Relaxed structures from a DFT study of SiO adsorbed on Al-terminated γ-TiAl(110)

They can include metastable forms and reference structures, such as a clean host or a free molecule. Learned potentials proposed many of the starting structures, and made any amorphous part.

A slab (Al48OSiTi36), relaxed in rev-vdW-DF2 with the first 48 atoms held:
86
Lattice="12.1905 0 0 -4.0635 11.2331 0 0 0 22.5" pbc="T T F"
Al 0 1.404 6
Al 4.064 1.404 6
Al 8.127 1.404 6
Al 0 4.212 6
Al 4.064 4.212 6
Al 8.127 4.212 6
Al 0 7.021 6
Al 4.064 7.021 6
Al 8.127 7.021 6
Al 0 9.829 6
Al 4.064 9.829 6
Al 8.127 9.829 6
Ti 2.032 0 7.404
Ti 6.095 0 7.404
Ti 10.159 0 7.404
Ti 2.032 2.808 7.404
Ti 6.095 2.808 7.404
Ti 10.159 2.808 7.404
Ti -2.032 5.617 7.404
Ti 2.032 5.617 7.404
Ti 6.095 5.617 7.404
Ti -2.032 8.425 7.404
Ti 2.032 8.425 7.404
Ti 6.095 8.425 7.404
Al 0 1.404 8.808
Al 4.064 1.404 8.808
Al 8.127 1.404 8.808
Al 0 4.212 8.808
Al 4.064 4.212 8.808
Al 8.127 4.212 8.808
Al 0 7.021 8.808
Al 4.064 7.021 8.808
Al 8.127 7.021 8.808
Al 0 9.829 8.808
Al 4.064 9.829 8.808
Al 8.127 9.829 8.808
Ti 2.032 0 10.212
Ti 6.095 0 10.212
Ti 10.159 0 10.212
Ti 2.032 2.808 10.212
Ti 6.095 2.808 10.212
Ti 10.159 2.808 10.212
Ti -2.032 5.617 10.212
Ti 2.032 5.617 10.212
Ti 6.095 5.617 10.212
Ti -2.032 8.425 10.212
Ti 2.032 8.425 10.212
Ti 6.095 8.425 10.212
Al 0.039 1.397 11.623
Al 4.043 1.402 11.613
Al 0.026 4.221 11.642
Al 4.065 4.232 11.62
Al 8.109 4.216 11.64
Al -0.003 7.006 11.634
Al 4.08 7.048 11.634
Al 8.125 7.011 11.643
Al -0.017 9.812 11.62
Al 8.11 1.397 11.662
Al 8.121 9.835 11.651
Al 4.084 9.857 11.654
Ti 10.178 2.812 12.886
Ti 2.071 2.834 13.044
Ti 6.012 2.814 13.026
Ti 2.074 5.655 13.035
Ti -2.028 8.374 13.032
Ti 2.031 8.439 13.034
Ti -2.033 11.219 13.047
Ti 1.946 11.218 13.01
Ti 10.157 5.527 13.1
Ti 6.076 5.635 13.06
Ti 6.106 8.478 13.077
Ti 10.18 0.116 13.182
Al 4.04 1.397 14.358
Al 7.79 1.398 14.436
Al 8.03 4.14 14.436
Al 4.057 4.243 14.366
Al 0.027 7.017 14.359
Al 8.111 6.997 14.372
Al 4.07 7.064 14.365
Al -0.031 9.801 14.354
Al 8.204 9.811 14.376
Al 4.047 9.875 14.367
Al 0.261 1.445 14.492
Al 0.211 4.272 14.486
O 10.594 1.7 14.628
Si 10.249 3.372 15.465

A slab (Al48OSiTi36), relaxed in rev-vdW-DF2 with the first 48 atoms held:
86
Lattice="12.1905 0 0 -4.0635 11.2331 0 0 0 22.5" pbc="T T F"
Al 0 1.404 6
Al 4.064 1.404 6
Al 8.127 1.404 6
Al 0 4.212 6
Al 4.064 4.212 6
Al 8.127 4.212 6
Al 0 7.021 6
Al 4.064 7.021 6
Al 8.127 7.021 6
Al 0 9.829 6
Al 4.064 9.829 6
Al 8.127 9.829 6
Ti 2.032 0 7.404
Ti 6.095 0 7.404
Ti 10.159 0 7.404
Ti 2.032 2.808 7.404
Ti 6.095 2.808 7.404
Ti 10.159 2.808 7.404
Ti -2.032 5.617 7.404
Ti 2.032 5.617 7.404
Ti 6.095 5.617 7.404
Ti -2.032 8.425 7.404
Ti 2.032 8.425 7.404
Ti 6.095 8.425 7.404
Al 0 1.404 8.808
Al 4.064 1.404 8.808
Al 8.127 1.404 8.808
Al 0 4.212 8.808
Al 4.064 4.212 8.808
Al 8.127 4.212 8.808
Al 0 7.021 8.808
Al 4.064 7.021 8.808
Al 8.127 7.021 8.808
Al 0 9.829 8.808
Al 4.064 9.829 8.808
Al 8.127 9.829 8.808
Ti 2.032 0 10.212
Ti 6.095 0 10.212
Ti 10.159 0 10.212
Ti 2.032 2.808 10.212
Ti 6.095 2.808 10.212
Ti 10.159 2.808 10.212
Ti -2.032 5.617 10.212
Ti 2.032 5.617 10.212
Ti 6.095 5.617 10.212
Ti -2.032 8.425 10.212
Ti 2.032 8.425 10.212
Ti 6.095 8.425 10.212
Al 4.062 1.427 11.61
Al 8.135 1.421 11.608
Al -0.01 4.197 11.624
Al 4.043 4.223 11.634
Al 8.155 4.239 11.628
Al -0.002 7.016 11.613
Al 4.067 6.994 11.63
Al 0.004 9.838 11.608
Al 4.064 9.823 11.613
Al -0.007 1.356 11.658
Al 8.124 7.052 11.658
Al 8.123 9.831 11.689
Ti 6.101 0.062 12.93
Ti 6.114 2.861 12.913
Ti 10.187 2.778 13.044
Ti 1.976 5.596 13.036
Ti -2.006 5.656 13.032
Ti 2.026 8.372 12.964
Ti 1.979 2.768 13.052
Ti 6.126 5.603 13.102
Ti 5.979 8.431 13.12
Ti -1.907 8.466 13.102
Ti -1.885 11.232 13.134
Ti 5.942 11.219 13.137
Al -0.012 1.331 14.349
Al 8.155 7.093 14.35
Al 4.091 1.513 14.354
Al 8.108 1.515 14.363
Al -0.015 4.184 14.364
Al 3.904 4.239 14.43
Al 8.294 4.275 14.437
Al 0.012 6.991 14.361
Al 4.022 6.971 14.351
Al 8.123 9.839 14.353
O 2.034 9.858 14.427
Al 3.96 9.838 14.497
Al 0.106 9.852 14.496
Si 6.103 3.513 15.382

A slab (Al48OSiTi36), relaxed in rev-vdW-DF2 with the first 48 atoms held:
86
Lattice="12.1905 0 0 -4.0635 11.2331 0 0 0 22.5" pbc="T T F"
Al 0 1.404 6
Al 4.064 1.404 6
Al 8.127 1.404 6
Al 0 4.212 6
Al 4.064 4.212 6
Al 8.127 4.212 6
Al 0 7.021 6
Al 4.064 7.021 6
Al 8.127 7.021 6
Al 0 9.829 6
Al 4.064 9.829 6
Al 8.127 9.829 6
Ti 2.032 0 7.404
Ti 6.095 0 7.404
Ti 10.159 0 7.404
Ti 2.032 2.808 7.404
Ti 6.095 2.808 7.404
Ti 10.159 2.808 7.404
Ti -2.032 5.617 7.404
Ti 2.032 5.617 7.404
Ti 6.095 5.617 7.404
Ti -2.032 8.425 7.404
Ti 2.032 8.425 7.404
Ti 6.095 8.425 7.404
Al 0 1.404 8.808
Al 4.064 1.404 8.808
Al 8.127 1.404 8.808
Al 0 4.212 8.808
Al 4.064 4.212 8.808
Al 8.127 4.212 8.808
Al 0 7.021 8.808
Al 4.064 7.021 8.808
Al 8.127 7.021 8.808
Al 0 9.829 8.808
Al 4.064 9.829 8.808
Al 8.127 9.829 8.808
Ti 2.032 0 10.212
Ti 6.095 0 10.212
Ti 10.159 0 10.212
Ti 2.032 2.808 10.212
Ti 6.095 2.808 10.212
Ti 10.159 2.808 10.212
Ti -2.032 5.617 10.212
Ti 2.032 5.617 10.212
Ti 6.095 5.617 10.212
Ti -2.032 8.425 10.212
Ti 2.032 8.425 10.212
Ti 6.095 8.425 10.212
Al 4.065 1.415 11.634
Al 8.117 1.379 11.611
Al 4.075 4.2 11.642
Al 8.109 4.222 11.605
Al 0.004 6.998 11.639
Al 4.072 7.021 11.631
Al 8.116 7.041 11.623
Al 0.006 9.812 11.628
Al 4.069 9.828 11.635
Al 8.132 9.852 11.641
Al 0.017 1.433 11.663
Al -0.004 4.206 11.652
Ti 2.073 0.002 13.013
Ti 6.141 2.787 13.013
Ti 10.034 2.799 12.982
Ti 2.087 5.592 13.05
Ti 6.112 5.628 13.032
Ti 10.078 5.632 13.037
Ti -2.042 8.419 13.04
Ti 2.048 8.4 13.047
Ti 6.102 8.451 13.045
Ti 2.02 11.209 13.029
Ti 10.157 0.028 13.077
Ti 2.047 2.843 13.173
Al -0.008 7.023 14.349
Al 0.006 1.357 14.401
Al 4.118 1.377 14.362
Al 8.104 1.383 14.361
Al 4.266 4.163 14.43
Al 8.102 4.211 14.363
Al -0.26 4.322 14.376
Al 4.106 7.02 14.361
Al 8.103 7.044 14.361
Al 0.008 9.806 14.362
Al 4.058 9.827 14.361
Al 8.169 9.834 14.368
O 0.805 2.914 15.073
Si 2.011 4.329 15.495

A slab (Al48OSiTi36), relaxed in rev-vdW-DF2 with the first 48 atoms held:
86
Lattice="12.1905 0 0 -4.0635 11.2331 0 0 0 22.5" pbc="T T F"
Al 0 1.404 6
Al 4.064 1.404 6
Al 8.127 1.404 6
Al 0 4.212 6
Al 4.064 4.212 6
Al 8.127 4.212 6
Al 0 7.021 6
Al 4.064 7.021 6
Al 8.127 7.021 6
Al 0 9.829 6
Al 4.064 9.829 6
Al 8.127 9.829 6
Ti 2.032 0 7.404
Ti 6.095 0 7.404
Ti 10.159 0 7.404
Ti 2.032 2.808 7.404
Ti 6.095 2.808 7.404
Ti 10.159 2.808 7.404
Ti -2.032 5.617 7.404
Ti 2.032 5.617 7.404
Ti 6.095 5.617 7.404
Ti -2.032 8.425 7.404
Ti 2.032 8.425 7.404
Ti 6.095 8.425 7.404
Al 0 1.404 8.808
Al 4.064 1.404 8.808
Al 8.127 1.404 8.808
Al 0 4.212 8.808
Al 4.064 4.212 8.808
Al 8.127 4.212 8.808
Al 0 7.021 8.808
Al 4.064 7.021 8.808
Al 8.127 7.021 8.808
Al 0 9.829 8.808
Al 4.064 9.829 8.808
Al 8.127 9.829 8.808
Ti 2.032 0 10.212
Ti 6.095 0 10.212
Ti 10.159 0 10.212
Ti 2.032 2.808 10.212
Ti 6.095 2.808 10.212
Ti 10.159 2.808 10.212
Ti -2.032 5.617 10.212
Ti 2.032 5.617 10.212
Ti 6.095 5.617 10.212
Ti -2.032 8.425 10.212
Ti 2.032 8.425 10.212
Ti 6.095 8.425 10.212
Al 0.014 1.41 11.606
Al 4.053 1.39 11.645
Al 0.009 4.22 11.617
Al 4.061 4.213 11.63
Al 8.119 4.2 11.643
Al -0.001 7.021 11.621
Al 4.061 7.04 11.639
Al 8.118 7.004 11.644
Al -0.001 9.845 11.633
Al 8.133 9.797 11.614
Al 8.13 1.401 11.651
Al 4.053 9.857 11.663
Ti 2.017 2.804 13.031
Ti 6.047 2.792 13.049
Ti 10.231 2.825 13.038
Ti 2.027 5.618 13.018
Ti -2.022 8.403 13.031
Ti 2 8.438 13.005
Ti -2.087 11.207 13.021
Ti 6.216 11.218 12.982
Ti -2 5.61 13.052
Ti 6.055 5.614 13.061
Ti 6.091 8.436 13.082
Ti 6.093 0.039 13.171
Al 8.127 4.232 14.35
Al 0.017 1.4 14.363
Al 3.868 1.353 14.431
Al 8.38 1.521 14.376
Al 0.035 4.221 14.358
Al 4.014 4.202 14.363
Al 0.017 7.021 14.358
Al 4.007 7.018 14.372
Al 8.128 7.001 14.361
Al -0.051 9.808 14.357
Al 4.062 9.778 14.406
Al 8.141 9.799 14.365
O 7.328 0.103 15.07
Si 6.116 1.522 15.499

A slab (Al48OSiTi36), relaxed in rev-vdW-DF2 with the first 48 atoms held:
86
Lattice="12.1905 0 0 -4.0635 11.2331 0 0 0 22.5" pbc="T T F"
Al 0 1.404 6
Al 4.064 1.404 6
Al 8.127 1.404 6
Al 0 4.212 6
Al 4.064 4.212 6
Al 8.127 4.212 6
Al 0 7.021 6
Al 4.064 7.021 6
Al 8.127 7.021 6
Al 0 9.829 6
Al 4.064 9.829 6
Al 8.127 9.829 6
Ti 2.032 0 7.404
Ti 6.095 0 7.404
Ti 10.159 0 7.404
Ti 2.032 2.808 7.404
Ti 6.095 2.808 7.404
Ti 10.159 2.808 7.404
Ti -2.032 5.617 7.404
Ti 2.032 5.617 7.404
Ti 6.095 5.617 7.404
Ti -2.032 8.425 7.404
Ti 2.032 8.425 7.404
Ti 6.095 8.425 7.404
Al 0 1.404 8.808
Al 4.064 1.404 8.808
Al 8.127 1.404 8.808
Al 0 4.212 8.808
Al 4.064 4.212 8.808
Al 8.127 4.212 8.808
Al 0 7.021 8.808
Al 4.064 7.021 8.808
Al 8.127 7.021 8.808
Al 0 9.829 8.808
Al 4.064 9.829 8.808
Al 8.127 9.829 8.808
Ti 2.032 0 10.212
Ti 6.095 0 10.212
Ti 10.159 0 10.212
Ti 2.032 2.808 10.212
Ti 6.095 2.808 10.212
Ti 10.159 2.808 10.212
Ti -2.032 5.617 10.212
Ti 2.032 5.617 10.212
Ti 6.095 5.617 10.212
Ti -2.032 8.425 10.212
Ti 2.032 8.425 10.212
Ti 6.095 8.425 10.212
Al 4.065 1.413 11.64
Al 8.109 1.392 11.621
Al 4.067 4.204 11.638
Al 8.107 4.225 11.621
Al 0.002 6.996 11.643
Al 4.075 7.035 11.621
Al 8.124 7.028 11.634
Al 0.004 9.81 11.622
Al 4.064 9.835 11.632
Al 8.135 9.845 11.643
Al 0.017 1.422 11.659
Al 0.013 4.197 11.662
Ti 6.111 2.807 13.039
Ti 10.04 2.811 13.003
Ti 2.086 5.635 13.017
Ti 6.082 5.635 13.043
Ti -2.025 8.402 13.043
Ti 2.04 8.418 13.03
Ti 6.107 8.455 13.043
Ti -1.985 11.207 13.011
Ti 2.003 11.223 13.047
Ti 10.135 0.021 13.063
Ti 2.091 2.811 13.144
Ti 10.111 5.6 13.065
Al -0.073 1.325 14.361
Al 4.139 1.346 14.419
Al 8.095 1.395 14.365
Al 8.092 4.218 14.368
Al -0.083 4.296 14.363
Al 4.154 4.272 14.413
Al 0.038 7.009 14.366
Al 8.109 7.033 14.365
Al 4.087 7.061 14.357
Al 0.015 9.788 14.365
Al 4.05 9.837 14.354
Al 8.172 9.829 14.367
O 0.846 2.813 15.064
Si 2.542 2.822 15.767
